Relaxed surfaces of YZr5N6 (C2/m)

Miller indices refer to the conventional cell with roughly a = 5.7 Å, b = 9.9 Å, c = 5.7 Å, beta = 109.4°. A slab's termination, or an adsorbate's site, needn't be the most stable one. Unless it was free, the lattice is the bulk crystal's, which may come from another functional.

A (131) slab (30 N, 5 Y and 25 Zr atoms), relaxed in r2SCAN:
60
Lattice="7.3197 0 0 -2.9357 8.785 0 0 0 24.6609" pbc="T T F"
N -0.734 2.198 7.643
Y -0.008 7.329 7.606
N 2.188 0.801 7.663
N 3.628 3.673 7.672
N 0.743 5.07 7.692
N 5.042 6.57 7.702
N 2.253 8.06 7.701
Zr 7.293 0.026 7.838
Zr 1.477 2.933 7.835
Zr 2.937 5.824 7.817
Zr 4.363 1.509 7.851
Zr 5.837 4.364 7.853
N 2.923 5.863 9.949
Zr 2.188 0.698 10.009
N 4.341 1.447 10.035
N 1.508 2.951 10.005
Zr 3.669 3.659 10.019
N -1.48 4.432 10.025
Zr 0.691 5.157 10.017
Zr -2.175 6.607 10.019
N -0.013 7.328 9.994
Zr 2.158 8.055 10.008
N 4.371 8.747 10.01
Y -0.732 2.199 10.05
N 2.207 0.735 12.277
Zr 4.385 1.468 12.33
N 3.656 3.622 12.344
Zr 5.842 4.407 12.292
N 0.677 5.12 12.34
Y 2.917 5.861 12.33
N -2.163 6.602 12.321
N 2.178 8.1 12.317
Zr -2.926 8.782 12.298
N 6.563 2.202 12.383
Zr 1.44 2.939 12.363
Zr -0.008 7.315 12.369
Y 2.182 0.738 14.611
N 4.428 1.489 14.626
Zr 0.689 5.114 14.641
Zr -2.177 6.565 14.644
N -0.006 7.29 14.636
Zr 2.165 8.063 14.641
Zr -0.738 2.239 14.652
N 1.463 2.975 14.651
Zr 3.676 3.667 14.653
N 5.847 4.394 14.666
N 2.911 5.858 14.712
N 4.326 8.77 14.656
Zr 7.293 0.003 16.826
Zr 4.406 1.427 16.81
Zr 1.477 2.911 16.823
Zr 2.897 5.898 16.844
Zr -0.003 7.358 16.808
N 2.184 0.739 17.017
N 6.582 2.135 16.998
N 3.581 3.661 16.96
N 0.792 5.152 16.959
N 5.091 6.651 16.969
N 2.206 8.048 16.989
Y 5.842 4.393 17.055

A (10-1) slab (30 N, 5 Y and 25 Zr atoms), relaxed in r2SCAN:
60
Lattice="6.5468 0 0 0 9.8157 0 0 0 24.6435" pbc="T T F"
N 0.003 0 7.647
N 3.256 0 7.63
Y 1.633 4.908 7.618
N 3.328 3.233 7.69
N 6.489 3.224 7.686
N 3.328 6.582 7.69
N 6.489 6.592 7.686
Zr 1.621 1.594 7.838
Zr 4.917 1.624 7.836
Zr 4.904 4.908 7.814
Zr 1.621 8.222 7.838
Zr 4.917 8.192 7.836
N 4.892 4.908 9.948
Zr 0.001 0 10.01
Y 3.269 0 10.042
N 1.599 1.671 10.02
N 4.941 1.678 10.001
Zr 0.012 3.302 10.019
Zr 3.249 3.285 10.016
N 1.642 4.908 9.972
Zr 0.012 6.514 10.019
Zr 3.249 6.53 10.016
N 1.599 8.145 10.02
N 4.941 8.138 10.001
N 6.527 0 12.277
Zr 1.631 1.636 12.322
Zr 4.904 1.635 12.322
N 0.038 3.24 12.317
N 3.224 3.24 12.326
Zr 1.631 4.908 12.322
Y 4.904 4.908 12.322
N 0.038 6.575 12.317
N 3.224 6.575 12.326
Zr 1.631 8.18 12.322
Zr 4.904 8.181 12.322
N 3.281 0 12.366
Zr 3.26 0 14.634
Y 6.539 0 14.601
N 1.662 1.671 14.623
N 4.867 1.678 14.643
Zr 0.012 3.285 14.627
Zr 3.249 3.302 14.624
Zr 0.012 6.53 14.627
Zr 3.249 6.514 14.624
N 1.662 8.145 14.623
N 4.867 8.138 14.643
N 1.619 4.908 14.672
N 4.916 4.908 14.695
Zr 1.641 1.594 16.805
Zr 4.891 1.624 16.808
Zr 4.904 4.908 16.83
Zr 1.641 8.222 16.805
Zr 4.891 8.192 16.808
N 0.006 0 17.013
N 3.259 0 16.996
N 3.319 3.224 16.958
N 6.48 3.233 16.954
Y 1.628 4.908 17.026
N 3.319 6.592 16.958
N 6.48 6.582 16.954
